Relaxed surfaces of Pt6Cu5In (P2/m)

Miller indices refer to the conventional cell with roughly a = 4.6 Å, b = 5.7 Å, c = 6.7 Å, beta = 95.6°. A slab's termination, or an adsorbate's site, needn't be the most stable one. Unless it was free, the lattice is the bulk crystal's, which may come from another functional.

A (100) slab (10 Cu, 2 In and 12 Pt atoms), relaxed in RPBE with the first 14 atoms held:
24
Lattice="5.6991 0 0 0 6.7667 0 0 0 22.886" pbc="T T F"
Cu 0 4.354 6.138
Cu 2.85 4.371 6.153
Pt 1.404 6.477 6.729
Pt 4.295 6.477 6.729
Cu 2.85 1.856 7.379
Cu 0 1.793 7.452
Pt 1.406 3.903 8.261
Pt 4.293 3.903 8.261
Cu 0 6.195 9.03
In 2.85 6.195 9.03
Pt 1.4 1.668 9.831
Pt 4.299 1.668 9.831
Cu 0 3.841 10.555
Cu 2.85 3.784 10.595
Pt 1.404 6.017 11.371
Pt 4.295 6.017 11.371
Cu 0 1.467 12.055
Cu 2.85 1.495 12.064
Pt 1.39 3.645 12.888
Pt 4.309 3.645 12.888
Cu 0 5.84 13.649
In 2.85 5.72 13.958
Pt 1.392 1.245 14.241
Pt 4.307 1.245 14.241

A (100) slab (10 Cu, 2 In and 12 Pt atoms), relaxed in RPBE with the first 14 atoms held:
24
Lattice="5.6991 0 0 0 6.7667 0 0 0 22.886" pbc="T T F"
Pt 1.388 1.241 6.124
Pt 4.311 1.241 6.124
In 2.85 5.722 6.454
Cu 0 5.835 6.74
Pt 1.393 3.635 7.5
Pt 4.306 3.635 7.5
Cu 0 1.461 8.323
Cu 2.85 1.459 8.286
Pt 1.378 6.005 9.038
Pt 4.321 6.005 9.038
Cu 0 3.841 9.831
Cu 2.85 3.784 9.791
Pt 1.4 1.668 10.555
Pt 4.299 1.668 10.555
Cu 0 6.203 11.389
In 2.85 6.197 11.361
Pt 1.406 3.904 12.126
Pt 4.293 3.904 12.126
Cu 0 1.795 12.938
Cu 2.85 1.86 13.012
Pt 1.408 6.483 13.67
Pt 4.291 6.483 13.67
Cu 0 4.358 14.247
Cu 2.85 4.371 14.233

A (100) slab with S added as an adsorbate (10 Cu, 2 In, 12 Pt and 1 S atoms), relaxed in RPBE with the first 14 atoms held:
25
Lattice="5.6991 0 0 0 6.7667 0 0 0 22.886" pbc="T T F"
Cu 0 4.354 6.138
Cu 2.85 4.371 6.153
Pt 1.404 6.477 6.729
Pt 4.295 6.477 6.729
Cu 2.85 1.856 7.379
Cu 0 1.793 7.452
Pt 1.406 3.903 8.261
Pt 4.293 3.903 8.261
Cu 0 6.195 9.03
In 2.85 6.195 9.03
Pt 1.4 1.668 9.831
Pt 4.299 1.668 9.831
Cu 0 3.841 10.555
Cu 2.85 3.784 10.595
Pt 1.406 5.997 11.362
Pt 4.293 5.997 11.362
Cu 0 1.408 12.045
Cu 2.85 1.483 12.052
Pt 1.409 3.669 12.925
Pt 4.289 3.669 12.925
Cu 0 5.932 13.644
In 2.849 5.682 13.996
Pt 1.493 1.231 14.324
Pt 4.206 1.23 14.324
S -0.001 2.921 14.762

A (100) slab with S added as an adsorbate (10 Cu, 2 In, 12 Pt and 1 S atoms), relaxed in RPBE with the first 14 atoms held:
25
Lattice="5.6991 0 0 0 6.7667 0 0 0 22.886" pbc="T T F"
Cu 0 4.354 6.138
Cu 2.85 4.371 6.153
Pt 1.404 6.477 6.729
Pt 4.295 6.477 6.729
Cu 2.85 1.856 7.379
Cu 0 1.793 7.452
Pt 1.406 3.903 8.261
Pt 4.293 3.903 8.261
Cu 0 6.195 9.03
In 2.85 6.195 9.03
Pt 1.4 1.668 9.831
Pt 4.299 1.668 9.831
Cu 0 3.841 10.555
Cu 2.85 3.784 10.595
Pt 1.383 6.021 11.377
Pt 4.316 6.021 11.377
Cu 2.85 1.491 12.043
Cu 0 1.454 12.086
Pt 1.387 3.611 12.867
Pt 4.312 3.611 12.866
In 2.85 5.706 13.826
Cu 5.698 5.719 13.796
Pt 1.495 1.305 14.308
Pt 4.204 1.305 14.308
S 0 0.339 15.712

A (100) slab with S added as an adsorbate (10 Cu, 2 In, 12 Pt and 1 S atoms), relaxed in RPBE with the first 14 atoms held:
25
Lattice="5.6991 0 0 0 6.7667 0 0 0 22.886" pbc="T T F"
Pt 1.388 1.241 6.124
Pt 4.311 1.241 6.124
In 2.85 5.722 6.454
Cu 0 5.835 6.74
Pt 1.393 3.635 7.5
Pt 4.306 3.635 7.5
Cu 0 1.461 8.323
Cu 2.85 1.459 8.286
Pt 1.378 6.005 9.038
Pt 4.321 6.005 9.038
Cu 0 3.841 9.831
Cu 2.85 3.784 9.791
Pt 1.4 1.668 10.555
Pt 4.299 1.668 10.555
Cu 0 6.244 11.417
In 2.85 6.222 11.396
Pt 1.408 3.94 12.093
Pt 4.291 3.94 12.093
Cu 0 1.818 12.894
Cu 2.85 1.878 12.944
Pt 1.352 6.523 13.783
Pt 4.347 6.523 13.783
Cu 0 4.281 14.217
Cu 2.85 4.15 14.256
S 2.85 6.031 15.454
